Relaxed structures: amorphous SiO2/HfO2 with an oxide layer of 75% Nd and 25% Ac

Each slab has the added oxide between SiO2 below and HfO2 above. Learned potentials melted, quenched and relaxed it. DFT then relaxed only its middle, for up to 12 steps.

A slab (Ac2Hf24Nd6O108Si24), relaxed in r2SCAN:
164
Lattice="10.5 0 0 0 10.5 0 0 0 30" pbc="T T F"
O 8.519 3.264 5.53
O 7.074 5.351 5.459
O 4.987 6.878 5.619
O 9.658 9.838 5.65
O 0.181 1.954 5.798
O 0.359 4.674 5.81
O 10.15 7.222 5.821
O 5.812 2.971 5.897
O 3.707 4.437 5.933
O 2.232 6.563 5.888
O 7.643 7.976 5.899
Si 7.146 3.866 6.127
Si 6.57 6.749 6.109
Si 9.993 3.36 6.221
Si 3.713 6.039 6.281
Si 9.18 8.419 6.326
Si 0.029 0.477 6.45
Si 0.732 6.16 6.39
O 3.584 1.677 6.542
Si 4.358 3.107 6.631
O 1.559 10.446 6.658
Si 2.772 0.63 7.5
O 6.54 6.491 7.697
O 9.819 3.483 7.832
O 7.267 3.893 7.752
O 9.779 0.637 7.894
O 3.912 6.239 7.885
O 9.44 8.628 7.945
O 0.684 6.24 8.02
O 3.672 9.899 8.102
O 4.418 3.445 8.201
O 2.139 1.494 8.728
Si 8.556 4.02 8.707
Si 5.299 6.483 8.709
O 8.817 5.601 9.03
Si 9.726 9.904 8.97
Si 10.026 6.621 9.064
O 5.289 7.997 9.295
Si 4.173 9.196 9.5
Si 4.782 3.683 9.756
O 5.386 5.229 9.784
O 0.64 10.089 9.799
Si 1.272 1.104 10.009
O 0.158 2.236 10.041
O 2.91 8.51 10.13
O 8.592 10.122 10.096
O 5.749 2.463 10.243
O 8.417 3.366 10.157
O 10.248 7.489 10.3
O 4.827 10.439 10.303
O 3.46 3.542 10.719
Si 9.608 2.793 11.116
Si 5.47 1.128 11.181
O 2.128 1.23 11.355
Si 8.361 0.095 11.708
Nd 1.548 8.022 11.699
O 6.796 0.514 11.824
Si 3.067 2.469 11.903
O 10.32 3.992 11.929
O 9.115 1.544 11.979
O 4.403 1.645 12.313
O 1.919 5.779 12.292
Si 1.072 4.537 12.841
O 8.858 9.531 12.764
O 2.153 3.258 13.018
O 3.646 8.192 12.982
O 1.363 9.364 13.632
O 5.087 3.947 13.802
Nd 4.1 5.978 13.991
O 0.402 5.026 14.222
Si 2.812 8.867 14.2
O 6.351 1.667 14.946
Nd 9.796 9.316 14.919
O 5.961 7.039 15.046
O 2.459 7.505 15.048
O 3.59 10.008 15.033
Si 5.452 3.01 15.062
O 10.211 0.918 15.218
O 8.736 5.967 15.591
Si 10.182 5.205 15.678
O 4.08 2.597 15.896
Nd 5.742 9.231 15.87
Ac 1.998 1.192 15.993
O 6.351 4.048 16.109
O 3.766 5.553 16.24
Ac 8.328 1.867 16.308
O 10.098 3.723 16.305
Hf 6.911 6.041 16.448
O 7.914 9.864 16.484
O 0.666 6.046 16.669
O 0.874 9.328 16.709
Hf 2.53 6.907 16.949
O 4.046 8.32 17.234
O 6.876 7.75 17.505
Nd 4.235 3.775 17.881
O 2.151 2.578 18.131
O 6.247 2.436 18.433
O 9.384 0.191 18.507
Nd 0.494 4.16 18.476
O 6.062 5.317 18.496
O 2.567 5.43 18.538
O 2.413 0.099 18.553
O 9.072 2.744 18.622
O 8.861 5.377 18.597
Hf 7.764 9.257 18.62
Hf 0.577 9.474 18.63
O 5.765 10.156 18.567
O 2.009 7.991 18.982
O 9.599 8.141 18.979
Hf 3.925 9.291 18.97
Hf 7.505 3.845 19.178
Hf 2.333 1.56 20.047
O 4.13 2.455 20.011
Hf 5.842 1.277 20.101
Hf 9.117 6.584 20.129
O 7.368 7.764 20.106
Hf 9.363 1.415 20.19
Hf 2.525 6.446 20.221
Hf 5.821 6.468 20.185
O 4.259 7.732 20.158
O 0.591 2.583 20.326
O 0.55 5.715 20.477
O 7.63 10.478 20.465
O 4.089 0.009 20.648
O 0.588 10.485 20.555
O 7.53 2.519 20.669
O 7.515 5.249 20.721
O 4.139 5.261 20.682
O 2.329 1.183 22.289
O 5.834 1.18 22.289
O 9.331 1.183 22.292
O 2.328 6.434 22.291
O 5.833 6.431 22.286
O 9.334 6.431 22.286
O 2.332 3.905 22.485
O 5.832 3.903 22.479
O 9.333 3.903 22.488
O 2.331 9.156 22.488
O 5.833 9.152 22.482
O 9.331 9.155 22.483
Hf 0.583 5.02 22.774
Hf 4.082 5.019 22.77
Hf 7.583 5.018 22.769
Hf 0.58 10.27 22.774
Hf 4.083 10.268 22.771
Hf 7.582 10.27 22.773
Hf 2.332 2.432 23.875
Hf 5.832 2.433 23.872
Hf 9.331 2.432 23.878
Hf 2.331 7.682 23.876
Hf 5.832 7.681 23.872
Hf 9.331 7.681 23.872
O 0.582 1.137 24.249
O 4.081 1.136 24.243
O 7.582 1.137 24.248
O 0.58 6.387 24.249
O 4.084 6.385 24.244
O 7.583 6.387 24.242
O 0.582 3.58 24.302
O 4.083 3.578 24.297
O 7.578 3.58 24.299
O 0.579 8.83 24.3
O 4.083 8.827 24.298
O 7.581 8.829 24.299

A slab (Ac2Hf24Nd6O108Si24), relaxed in r2SCAN:
164
Lattice="10.5 0 0 0 10.5 0 0 0 29" pbc="T T F"
O 1.726 0.815 5.064
O 8.563 4.352 5.117
O 8.873 7.211 5.197
O 9.904 9.843 5.185
O 4.494 1.259 5.262
O 7.326 1.817 5.388
O 9.898 2.016 5.422
O 2.766 3.223 5.445
Si 0.227 0.651 5.726
O 5.592 3.574 5.669
O 6.58 5.995 5.726
Si 2.967 1.622 5.756
Si 8.563 2.838 5.803
Si 8.208 5.837 5.773
Si 5.797 2.002 5.93
O 1.761 5.754 5.949
Si 9.53 8.482 6.012
Si 2.728 4.519 6.398
Si 5.654 4.928 6.534
O 0.451 7.987 6.566
O 4.114 5.325 6.66
Si 1.43 6.865 7.1
O 8.553 8.902 7.226
O 0.432 0.506 7.341
O 2.876 1.287 7.35
O 8.64 5.703 7.344
O 8.455 3.114 7.417
O 5.712 1.647 7.501
O 2.737 7.598 7.731
O 2.188 3.916 7.814
O 6.353 4.644 7.98
Si 7.969 4.474 8.191
Si 1.719 0.686 8.325
O 0.811 6.047 8.352
O 6.681 10.021 8.643
Si 8.082 9.222 8.723
Si 6.053 0.982 8.914
Si 3.239 8.44 8.944
O 4.841 8.386 8.886
Si 1.779 4.898 9.039
O 2.52 9.887 8.989
O 3.269 5.454 9.432
O 7.428 7.917 9.543
O 0.953 1.305 9.592
O 9.248 10.031 9.594
O 8.382 4.513 9.706
O 4.697 1.18 9.91
O 6.982 1.732 10.043
Si 5.888 8.049 10.106
O 1.168 4.283 10.394
O 2.902 7.79 10.427
Si 10.296 0.494 10.527
Si 3.642 6.311 10.729
O 5.246 6.637 10.819
Si 5.658 2.011 11.047
O 5.685 9.067 11.323
O 9.622 1.626 11.471
O 5.772 3.503 11.499
O 0.791 10.152 11.525
Nd 3.292 10.052 11.673
Ac 8.191 3.886 11.878
Si 1.489 4.629 11.981
O 2.905 5.597 11.975
O 5.376 1.075 12.353
O 0.397 5.589 12.635
O 1.743 3.3 12.858
O 3.426 8.378 13.239
O 6.914 5.566 13.299
Nd 5.741 7.806 13.331
Nd 0.568 1.167 13.383
O 2.735 0.597 13.512
Si 5.925 1.063 13.922
O 7.401 1.812 13.885
Nd 1.803 6.937 14.088
O 5.934 9.998 14.341
O 9.407 0.155 14.542
O 3.454 5.511 14.681
Si 7.565 5.855 14.749
O 7.673 7.467 14.789
O 4.899 1.805 14.898
Nd 3.081 3.167 14.871
O 9.01 5.142 14.905
Si 8.537 1.377 15.04
O 9.619 2.664 15.088
Nd 3.599 9.996 15.384
O 4.889 7.817 15.582
O 1.786 8.457 15.829
Si 9.83 4.125 15.885
O 0.886 4.613 15.912
O 1.975 1.498 15.955
O 6.578 5.326 15.978
Hf 4.53 5.991 16.273
O 7.739 1.132 16.392
Ac 7.02 8.617 16.826
O 3.613 4.131 17.123
O 9.047 4.056 17.334
O 3.08 6.725 17.562
O 5.448 10.416 17.65
O 2.93 10.078 17.697
Hf 1.617 8.443 17.836
O 0.351 10.184 17.807
Hf 1.687 1.266 17.884
O 0.554 6.655 17.855
O 6.15 3.227 18.023
Hf 1.824 4.997 17.955
O 5.642 6.567 17.953
O 0.934 3.158 18.053
O 8.245 6.862 18.069
Hf 6.891 1.289 18.202
Hf 7.125 5.095 18.205
O 7.915 9.933 18.65
O 3.277 1.694 19.074
O 8.549 1.769 19.24
Hf 4.479 3.344 19.272
Hf 9.819 3.298 19.325
Hf 4.3 10.159 19.308
Hf 9.704 6.595 19.363
Hf 4.274 6.831 19.434
Hf 9.635 10.367 19.413
O 3.19 4.952 19.522
O 2.962 8.415 19.488
O 8.483 4.861 19.678
O 0.078 8.474 19.744
O 0.48 1.442 19.83
O 0.534 5.017 19.787
O 5.508 8.522 19.828
O 5.648 1.406 19.864
O 5.753 5.004 19.855
O 4.498 3.235 21.487
O 9.748 3.235 21.481
O 4.495 6.737 21.487
O 9.746 6.736 21.482
O 4.494 10.236 21.488
O 9.745 10.234 21.482
O 1.777 3.236 21.681
O 7.025 3.236 21.684
O 1.774 6.735 21.681
O 7.023 6.739 21.685
O 1.773 10.236 21.682
O 7.022 10.237 21.685
Hf 0.662 1.486 21.965
Hf 5.912 1.487 21.973
Hf 0.664 4.984 21.966
Hf 5.913 4.987 21.971
Hf 0.661 8.485 21.966
Hf 5.91 8.487 21.974
Hf 3.248 3.234 23.071
Hf 8.5 3.235 23.069
Hf 3.246 6.734 23.072
Hf 8.499 6.736 23.069
Hf 3.245 10.235 23.072
Hf 8.499 10.235 23.069
O 4.543 1.485 23.444
O 9.794 1.486 23.437
O 4.543 4.985 23.442
O 9.795 4.984 23.437
O 4.542 8.485 23.447
O 9.794 8.486 23.44
O 2.101 1.486 23.494
O 7.353 1.487 23.497
O 2.102 4.986 23.495
O 7.355 4.988 23.497
O 2.101 8.485 23.493
O 7.354 8.488 23.498

A slab (Ac2Hf24Nd6O108Si24), relaxed in r2SCAN:
164
Lattice="10.5 0 0 0 10.5 0 0 0 29" pbc="T T F"
O 9.453 1.031 5.021
O 2.692 1.472 5.033
O 0.976 9.902 5.013
O 9.105 8.671 5.22
O 3.424 9.337 5.206
O 3.265 4.152 5.256
O 4.354 6.725 5.279
O 8.498 3.562 5.402
Si 9.963 10.041 5.532
Si 2.359 10.477 5.628
O 0.69 3.065 5.651
O 5.934 4.643 5.691
O 8.193 6.123 5.746
Si 9.647 2.476 5.816
Si 2.338 2.895 5.783
Si 4.397 5.188 5.894
Si 4.208 8.184 6.026
Si 7.524 4.675 6.131
O 5.645 8.907 6.304
Si 8.807 7.499 6.353
O 10.143 7.243 7.216
O 9.979 10.101 7.154
O 2.252 0.192 7.26
O 2.799 2.696 7.34
O 9.347 2.107 7.379
O 3.351 7.867 7.379
O 7.481 0.161 7.506
O 3.961 5.355 7.462
O 7.769 8.031 7.46
Si 6.704 9.219 7.489
O 7.533 4.379 7.717
Si 9.003 0.622 7.936
Si 2.952 1.328 8.205
Si 3.072 6.487 8.214
O 1.5 6.109 8.348
O 4.458 0.77 8.468
Si 0.003 6.662 8.677
O 6.211 9.054 9.026
Si 7.717 5.08 9.139
O 9.251 5.703 9.189
O 6.633 6.308 9.305
O 9.091 0.355 9.54
O 2.228 1.353 9.642
O 3.802 6.776 9.628
Si 5.157 1.153 9.901
O 6.749 1.258 9.893
O 0.07 7.716 9.933
Si 5.273 6.564 10.248
O 4.868 2.713 10.34
O 7.321 4.012 10.266
Si 8.077 0.925 10.747
Nd 7.813 8.31 10.679
O 1.925 9.442 10.685
Si 2.647 0.378 10.881
O 4.277 0.269 10.979
O 5.104 5.142 11.039
Si 5.914 3.707 11.093
Si 0.687 8.562 11.219
O 5.774 7.535 11.41
O 8.871 1.969 11.627
O 7.54 10.272 11.793
O 9.947 9.252 11.933
O 2.048 1.075 12.191
O 1.259 7.567 12.42
O 6.207 3.58 12.651
O 8.105 6.794 12.671
O 2.96 5.798 12.946
O 3.847 8.357 13.044
Nd 6.044 5.866 13.204
Si 2.639 7.391 13.313
Ac 9.328 0.702 13.536
O 2.826 3.12 13.616
Si 2.391 1.539 13.702
Si 2.444 4.643 13.976
Nd 9.781 6.893 14.104
O 0.801 4.715 14.181
O 3.448 0.568 14.439
Nd 5.162 9.579 14.408
O 1.011 1.236 14.486
O 2.198 7.572 14.904
O 10.09 9.035 15.044
O 6.877 4.907 15.158
O 3.276 5.141 15.284
O 7.45 10.337 15.277
O 9.393 3.088 15.373
O 5.243 7.242 15.374
Si 0.188 4.007 15.637
O 8.152 7.342 15.711
Nd 1.609 10.065 16.019
O 4.863 2.726 16.101
Nd 7.104 2.859 16.197
O 1.496 3.321 16.31
O 10.308 5.446 16.377
Hf 8.631 9.193 16.41
Hf 6.655 6.227 16.528
Hf 3.443 7.023 16.546
O 4.075 9.296 16.526
Hf 3.429 3.757 16.805
O 9.944 0.126 17.127
O 4.785 5.508 17.308
O 1.673 8.146 17.621
O 7.311 4.649 17.739
O 2.339 5.618 17.712
O 6.861 8.391 17.806
O 6.27 0.822 17.921
O 1.806 0.942 17.943
Hf 0.403 6.331 18.136
Hf 5.193 9.594 18.182
O 9.414 7.819 18.271
O 4.111 7.747 18.685
O 3.665 3.156 18.812
Hf 10.396 0.944 18.894
O 8.829 2.361 18.898
O 9.792 5.194 19.283
Hf 2.775 1.542 19.541
Hf 8.029 4.476 19.544
Hf 2.367 8.555 19.474
O 3.756 10.213 19.459
O 8.859 10.218 19.546
Hf 7.33 1.159 19.565
Ac 3.998 5.425 19.641
Hf 7.944 8.26 19.553
O 1.076 2.462 20.014
O 6.941 6.377 19.994
O 1.525 6.737 19.985
O 6.567 2.992 20.117
O 6.437 9.753 20.062
O 1.125 10.063 20.064
O 2.58 1.195 21.709
O 7.831 1.194 21.711
O 2.58 4.688 21.707
O 7.829 4.691 21.712
O 2.578 8.194 21.705
O 7.827 8.192 21.71
O 0.052 1.197 21.906
O 5.302 1.19 21.899
O 0.05 4.692 21.903
O 5.301 4.686 21.904
O 0.05 8.194 21.905
O 5.3 8.188 21.901
Hf 1.169 2.945 22.194
Hf 6.419 2.939 22.192
Hf 1.164 6.442 22.189
Hf 6.415 6.438 22.193
Hf 1.166 9.945 22.191
Hf 6.417 9.94 22.192
Hf 3.834 1.188 23.293
Hf 9.082 1.194 23.296
Hf 3.831 4.686 23.293
Hf 9.082 4.691 23.296
Hf 3.829 8.188 23.29
Hf 9.079 8.191 23.295
O 2.539 2.943 23.669
O 4.981 2.935 23.718
O 7.788 2.942 23.669
O 10.231 2.945 23.722
O 2.534 6.443 23.66
O 4.976 6.436 23.717
O 7.784 6.445 23.668
O 10.227 6.441 23.718
O 2.536 9.94 23.664
O 4.978 9.938 23.714
O 7.785 9.942 23.667
O 10.227 9.944 23.717

A slab (Ac2Hf24Nd6O108Si24), relaxed in r2SCAN:
164
Lattice="10.5 0 0 0 10.5 0 0 0 30" pbc="T T F"
O 9.097 1.572 5.476
O 8.231 4.339 5.565
O 7.171 6.848 5.567
O 8.261 9.441 5.622
O 0.413 10.182 5.866
Si 9.341 0.075 6.128
O 5.529 4.785 6.237
Si 7.1 5.345 6.247
O 3.192 10.084 6.218
Si 8.939 3.014 6.268
Si 7.196 8.347 6.254
O 5.653 8.899 6.272
O 5.599 0.946 6.451
O 2.897 3.779 6.69
O 10.487 3.394 6.779
Si 4.717 10.113 6.837
Si 1.708 10.411 6.849
O 1.726 1.472 7.288
O 7.702 2.66 7.292
Si 4.393 4.19 7.295
Si 1.526 3.075 7.353
Si 6.295 1.896 7.589
O 9.164 0.213 7.745
O 7.541 5.536 7.807
O 7.702 8.119 7.784
O 5.116 2.912 7.991
O 1.435 9.415 8.106
O 4.487 10.1 8.447
O 4.138 5.215 8.528
O 3.343 7.715 8.465
O 6.744 0.899 8.781
Si 7.386 6.855 8.75
O 1.603 3.578 8.886
Si 8.28 0.438 9.066
Si 4.299 6.681 9.212
O 5.848 6.997 9.249
Si 2.198 8.603 9.266
O 9.031 1.612 9.834
O 8.396 6.89 10.01
O 1.415 7.478 10.15
O 7.946 9.702 10.058
Si 4.298 10.332 10.057
O 9.774 3.976 10.227
Si 0.855 3.729 10.317
O 2.849 9.616 10.331
O 4.331 1.336 10.531
O 3.77 6.411 10.726
Si 8.72 2.856 10.844
Ac 4.909 3.533 10.777
O 5.349 9.336 10.789
O 7.218 3.361 10.872
O 1.517 5.006 11.078
O 1.225 2.439 11.215
Si 2.172 6.488 11.219
Si 6.891 9.537 11.321
Si 8.699 7.395 11.588
O 9.658 8.725 11.862
O 7.219 8.061 11.984
O 6.877 0.284 12.3
O 9.348 2.374 12.268
O 9.342 6.214 12.422
Si 0.393 1.912 12.55
O 0.557 0.308 12.661
O 4.011 4.327 12.8
O 2.233 6.818 12.759
Si 10.187 9.521 13.177
Nd 0.422 5.235 13.708
Nd 4.356 7.458 13.724
O 0.94 2.691 13.838
O 3.744 1.934 14.123
O 0.612 8.52 14.054
Nd 5.855 0.807 14.192
Si 3.962 3.538 14.18
O 9.095 10.099 14.232
O 9.176 4.152 14.465
O 6.123 6.222 14.507
O 4.643 9.46 14.511
O 5.496 3.613 14.832
O 2.847 4.147 15.213
O 7.763 1.866 15.362
Si 6.1 4.986 15.493
Si 8.563 3.259 15.598
O 3.059 7.43 15.748
Nd 2.018 1.782 15.781
Hf 1.213 8.329 15.896
O 0.526 6.211 15.981
O 6.732 9.912 16.047
Hf 8.495 0.009 16.088
O 7.511 4.473 16.233
O 2.106 10.058 16.161
O 9.735 2.771 16.664
O 5.074 5.41 16.703
O 9.758 8.872 16.745
Nd 2.611 5.51 16.996
O 3.937 1.654 17.122
Ac 4.484 9.454 17.066
Nd 9.125 6.108 17.303
O 8.851 0.502 18.116
O 1.34 7.968 18.147
O 1.348 3.609 18.189
O 6.884 7.159 18.226
O 0.887 0.643 18.506
O 6.008 0.665 18.509
O 6.381 3.871 18.538
Hf 10.15 2.399 18.627
Hf 5.461 5.765 18.636
Hf 4.946 2.355 18.658
O 3.883 6.997 18.744
Hf 10.18 9.32 18.73
O 3.882 4.368 18.926
O 9.181 4.373 18.907
O 9.394 7.363 19.157
O 3.379 9.546 19.488
Hf 2.354 7.727 19.845
Hf 7.414 0.513 19.906
Hf 2.223 0.519 20.027
O 3.478 2.085 20.012
Hf 2.247 3.899 19.978
O 8.745 2.136 20.08
Hf 7.65 3.841 20.072
Hf 7.627 7.748 20.051
O 8.768 9.493 20.157
O 1.597 5.81 20.318
O 6.254 2.279 20.533
O 0.924 2.356 20.49
O 6.576 5.787 20.458
O 6.32 9.248 20.492
O 0.991 9.274 20.479
O 2.247 0.534 22.135
O 7.499 0.541 22.142
O 2.249 4.037 22.136
O 7.5 4.031 22.142
O 2.249 7.535 22.14
O 7.498 7.536 22.141
O 4.971 0.537 22.331
O 10.22 0.535 22.331
O 4.972 4.035 22.334
O 10.222 4.037 22.333
O 4.972 7.535 22.335
O 10.22 7.536 22.334
Hf 0.836 2.286 22.617
Hf 6.089 2.286 22.627
Hf 0.837 5.787 22.622
Hf 6.086 5.785 22.624
Hf 0.837 9.286 22.621
Hf 6.086 9.287 22.622
Hf 3.5 0.534 23.72
Hf 8.752 0.535 23.725
Hf 3.499 4.034 23.723
Hf 8.752 4.035 23.726
Hf 3.501 7.534 23.724
Hf 8.751 7.535 23.725
O 2.206 2.286 24.09
O 4.647 2.283 24.149
O 7.457 2.289 24.105
O 9.9 2.284 24.146
O 2.206 5.786 24.098
O 4.647 5.784 24.149
O 7.457 5.787 24.097
O 9.898 5.785 24.148
O 2.206 9.29 24.095
O 4.647 9.285 24.146
O 7.456 9.289 24.095
O 9.898 9.286 24.148

A slab (Ac2Hf24Nd6O108Si24), relaxed in r2SCAN:
164
Lattice="10.5 0 0 0 10.5 0 0 0 30" pbc="T T F"
O 8.393 4.509 5.389
O 8.244 7.063 5.379
O 7.973 9.884 5.464
O 0.347 5.81 5.6
O 7.394 2.097 5.731
O 5.726 4.216 5.864
O 3.001 4.612 5.893
Si 9.213 5.822 5.915
O 9.852 1.128 6.067
Si 8.248 0.815 6.24
Si 7.237 3.66 6.168
Si 8.273 8.459 6.221
O 0.649 3.451 6.311
Si 1.443 4.853 6.404
O 4.195 2.248 6.5
Si 4.308 3.884 6.587
O 9.821 8.393 6.657
Si 0.405 1.994 6.947
O 1.873 1.411 7.198
O 9.158 5.789 7.542
O 1.326 9.439 7.467
Si 3.43 1.327 7.588
O 7.431 8.527 7.636
O 3.8 10.243 7.692
O 7.784 0.582 7.794
O 7.485 3.846 7.781
O 1.698 5.361 7.934
Si 0.031 8.687 8.06
O 4.382 4.26 8.191
O 10.147 2.132 8.343
O 3.086 7.684 8.255
Si 2.68 9.255 8.315
Si 8.338 4.94 8.639
Si 7.905 9.722 8.674
Si 1.965 6.646 8.873
O 0.535 7.417 8.93
O 9.495 9.501 9.004
O 3.798 1.893 9.06
Si 4.09 3.384 9.584
O 9.407 4.269 9.636
O 7.283 5.824 9.554
Si 9.649 2.663 9.767
O 2.397 9.745 9.804
O 7.147 9.581 10.062
O 8.401 1.922 10.364
O 2.364 6.45 10.43
O 2.698 3.544 10.453
O 5.285 3.465 10.666
O 0.315 2.507 10.955
Si 6.901 6.364 11.045
O 5.576 7.33 11.3
Si 1.865 2.539 11.429
O 8.09 7.418 11.447
Si 7.831 9.033 11.435
Si 2.686 9.932 11.361
O 2.357 0.993 11.658
O 4.196 9.574 11.784
O 9.155 9.743 11.921
Si 2.074 7.005 11.95
O 1.789 8.729 12.044
O 6.694 5.115 12.057
Si 5.747 3.779 12.22
Si 5.269 8.521 12.394
O 0.662 6.526 12.55
O 6.657 9.447 12.504
Ac 8.729 1.651 12.655
O 1.895 3.205 12.921
O 3.275 6.669 12.923
O 6.54 2.681 13.076
O 4.399 4.093 13.097
Nd 10.28 8.619 13.567
Si 3.242 3.283 13.928
O 8.919 3.64 14.003
O 5.106 8.274 13.981
O 10.33 0.42 14.21
Nd 0.166 5.052 14.268
O 9.24 6.842 14.396
O 3.672 1.858 14.535
Nd 4.056 6.426 15.023
O 2.709 4.254 15.115
O 8.15 9.47 15.179
Nd 5.945 10.176 15.161
Hf 7.491 3.914 15.393
O 6.359 5.606 15.357
O 2.799 8.243 15.828
Hf 9.437 0.385 15.94
O 7.732 1.63 15.99
O 1.031 6.271 16.088
Nd 7.905 7.204 16.108
O 8.881 4.812 16.444
O 0.216 8.856 16.404
Si 1.471 7.767 16.544
O 0.22 1.872 16.684
Ac 2.794 1.898 16.793
O 5.969 3.45 16.814
O 6.052 8.607 16.828
O 5.042 0.648 17.139
Hf 6.683 1.808 17.917
O 9.254 0.042 18.002
O 4.121 6.53 17.961
O 3.498 3.817 18.108
Nd 0 5.291 18.088
Hf 5.252 4.834 18.22
O 9.16 7.288 18.167
O 1.51 7.532 18.216
O 1.376 0.11 18.412
Hf 10.365 8.961 18.639
Hf 5.438 9.368 18.552
Hf 10.293 1.727 18.665
O 8.499 2.694 18.774
O 1.034 3.334 18.819
O 7.109 5.501 18.755
O 6.59 0.275 19.156
O 5.987 3.126 19.346
O 3.635 9.037 19.635
Hf 3.116 6.973 19.652
O 6.242 8.037 19.84
O 3.208 1.716 19.869
Hf 2.729 3.698 19.928
Hf 7.971 7.086 19.868
O 8.965 8.889 20.116
Hf 2.182 0.035 20.225
Hf 7.674 3.975 20.156
O 9.361 5.157 20.173
O 4.359 5.257 20.175
O 1.677 5.607 20.306
O 0.954 8.863 20.414
O 0.444 1.298 20.55
O 6.97 5.83 21.372
O 8.597 2.99 21.715
O 9.146 7.054 21.678
O 3.504 3.454 21.869
Hf 9.929 8.984 21.943
O 3.521 0.075 22.029
O 6.135 0.073 21.978
O 8.841 0.177 22.006
O 6.032 3.52 21.988
O 3.571 6.924 21.993
O 0.749 3.547 22.212
Hf 0.08 5.543 22.195
Hf 5.011 1.801 22.364
Hf 5.117 5.334 22.395
Hf 10.179 1.745 22.471
O 0.821 10.388 22.536
O 0.843 7.492 22.742
Hf 4.918 9.014 22.707
Hf 7.692 6.756 23.066
O 5.717 7.283 23.196
Hf 7.603 3.448 23.39
O 8.996 5.18 23.402
Hf 7.471 0.134 23.543
Hf 2.297 3.55 23.514
O 8.431 8.655 23.505
Hf 2.397 0.271 23.675
Hf 2.537 6.897 23.651
O 3.644 1.871 23.905
O 6.365 1.887 23.873
O 6.566 5.122 23.892
O 3.722 5.162 23.914
O 8.84 1.804 24.024
O 1.268 5.306 23.956
O 1.166 1.88 24.077
O 3.098 8.852 24.1
O 5.855 9.691 24.282

A slab (Ac2Hf24Nd6O108Si24), relaxed in r2SCAN:
164
Lattice="10.5 0 0 0 10.5 0 0 0 29" pbc="T T F"
O 4.413 2.258 5.016
O 3.94 5.146 5.066
O 2.058 3.404 5.205
O 4.41 7.723 5.32
O 5.436 10.142 5.407
O 2.868 0.084 5.477
Si 3.628 3.621 5.55
O 1.858 6.798 5.475
O 9.622 7.086 5.524
O 0.536 1.276 5.713
O 7.02 7.79 5.682
Si 4.308 0.776 5.765
Si 3.434 6.524 5.802
O 0.703 9.109 5.894
O 10.113 3.799 6.045
Si 5.616 8.594 5.971
Si 0.883 2.815 6.134
O 7.891 5.193 6.155
Si 0.564 7.515 6.152
Si 1.424 10.497 6.213
Si 8.194 6.815 6.276
Si 8.693 3.921 6.819
O 8.135 2.381 6.867
O 3.928 3.719 7.139
O 4.317 1.161 7.356
O 3.536 6.479 7.412
O 5.439 8.671 7.588
O 1.507 2.741 7.65
O 0.491 7.145 7.748
O 1.609 0.13 7.835
O 6.822 0.281 7.884
O 8.406 7.182 7.856
Si 4.563 2.6 8.093
Si 7.302 1.797 8.151
O 6.127 2.892 8.191
O 10.047 1.451 8.422
O 8.848 4.271 8.38
Si 1.221 1.483 8.637
Si 6.03 9.64 8.738
Si 9.74 7.282 8.795
Si 3.457 6.38 9.036
O 3.852 2.405 9.548
O 9.825 8.715 9.517
O 3.695 4.89 9.586
O 7.894 1.933 9.651
O 2.079 6.867 9.766
O 4.619 7.254 9.811
O 7.31 9.267 9.759
O 4.849 9.874 9.826
Si 9.561 1.808 9.894
O 9.762 6.082 9.892
Si 8.925 4.684 9.957
O 1.179 1.61 10.222
Si 8.764 9.481 10.456
O 9.709 3.307 10.615
Si 3.868 3.646 10.607
O 9.417 0.468 10.833
Si 4.511 8.588 10.791
O 7.66 4.87 10.913
Si 2.031 7.36 11.324
O 2.979 8.694 11.343
O 5.222 3.744 11.422
O 2.635 3.597 11.736
O 0.611 7.591 11.955
O 5.505 8.327 12.004
O 8.783 8.883 11.962
Nd 7.344 2.808 12.172
O 2.805 6.193 12.228
Nd 5.758 5.936 12.448
Nd 0.819 1.775 12.64
O 7.465 0.505 12.852
Si 2.562 4.737 12.959
Si 8.619 9.963 13.273
O 9.467 2.982 13.44
O 1.126 4.442 13.646
Hf 9.968 7.518 13.595
O 10.008 0.142 13.681
O 6.633 4.238 13.687
O 9.326 5.68 13.802
O 3.886 4.689 13.863
Ac 5.703 9.774 14.182
Si 10.031 4.298 14.272
O 8.366 8.68 14.282
O 5.622 7.025 14.551
O 1.37 1.763 14.746
O 5.037 1.838 14.703
O 3.467 9.712 14.753
O 0.833 7.581 14.867
Hf 5.247 3.721 15.091
O 7.652 0.415 15.759
O 9.839 3.902 15.816
Nd 9.766 1.547 15.859
Nd 2.785 7.863 15.85
Nd 3.074 1.112 16.039
Hf 6.405 6.943 16.348
O 6.452 4.891 16.379
O 3.746 3.702 16.469
O 5.966 8.93 16.526
O 2.196 9.594 17.089
Hf 6.818 10.493 17.471
O 4.827 6.7 17.637
O 8.135 7.033 17.568
O 5.054 1.025 17.686
O 8.097 2.033 17.732
O 2.132 6.063 17.652
O 1.181 1.361 17.76
Hf 3.818 4.834 18.076
Ac 8.063 4.557 18.3
O 8.562 9.963 18.553
O 5.542 3.81 18.834
Hf 1.679 9.947 18.906
O 0.278 8.479 19.05
O 3.001 3.335 19.159
O 6.471 8.815 19.2
O 9.91 3.107 19.344
Hf 8.374 7.959 19.3
Hf 8.699 1.338 19.432
Hf 4.84 2.053 19.368
Hf 1.248 2.417 19.445
Hf 1.454 6.859 19.355
O 3.062 8.49 19.403
Hf 4.935 7.606 19.498
O 10.177 6.043 19.849
O 0.08 0.639 19.948
O 3.043 0.835 19.854
O 6.688 1.073 19.868
O 3.4 5.987 19.922
O 6.827 6.331 19.869
O 1.501 2.054 21.525
O 5.002 2.052 21.523
O 8.502 2.052 21.523
O 1.501 7.305 21.533
O 5 7.303 21.528
O 8.506 7.302 21.531
O 1.503 4.779 21.725
O 5.002 4.778 21.724
O 8.505 4.777 21.723
O 1.504 10.027 21.722
O 5.004 10.026 21.72
O 8.507 10.025 21.723
Hf 3.254 0.641 22.008
Hf 6.756 0.64 22.007
Hf 10.255 0.641 22.01
Hf 3.253 5.893 22.016
Hf 6.754 5.891 22.014
Hf 10.254 5.893 22.017
Hf 1.502 3.305 23.111
Hf 5.003 3.303 23.109
Hf 8.504 3.303 23.109
Hf 1.504 8.558 23.115
Hf 5.004 8.556 23.112
Hf 8.506 8.555 23.114
O 3.255 2.01 23.479
O 6.753 2.011 23.477
O 10.251 2.009 23.482
O 3.252 4.451 23.539
O 6.753 4.451 23.537
O 10.253 4.45 23.539
O 3.259 7.262 23.488
O 6.751 7.263 23.483
O 10.252 7.26 23.491
O 3.253 9.704 23.535
O 6.755 9.703 23.535
O 10.256 9.702 23.538
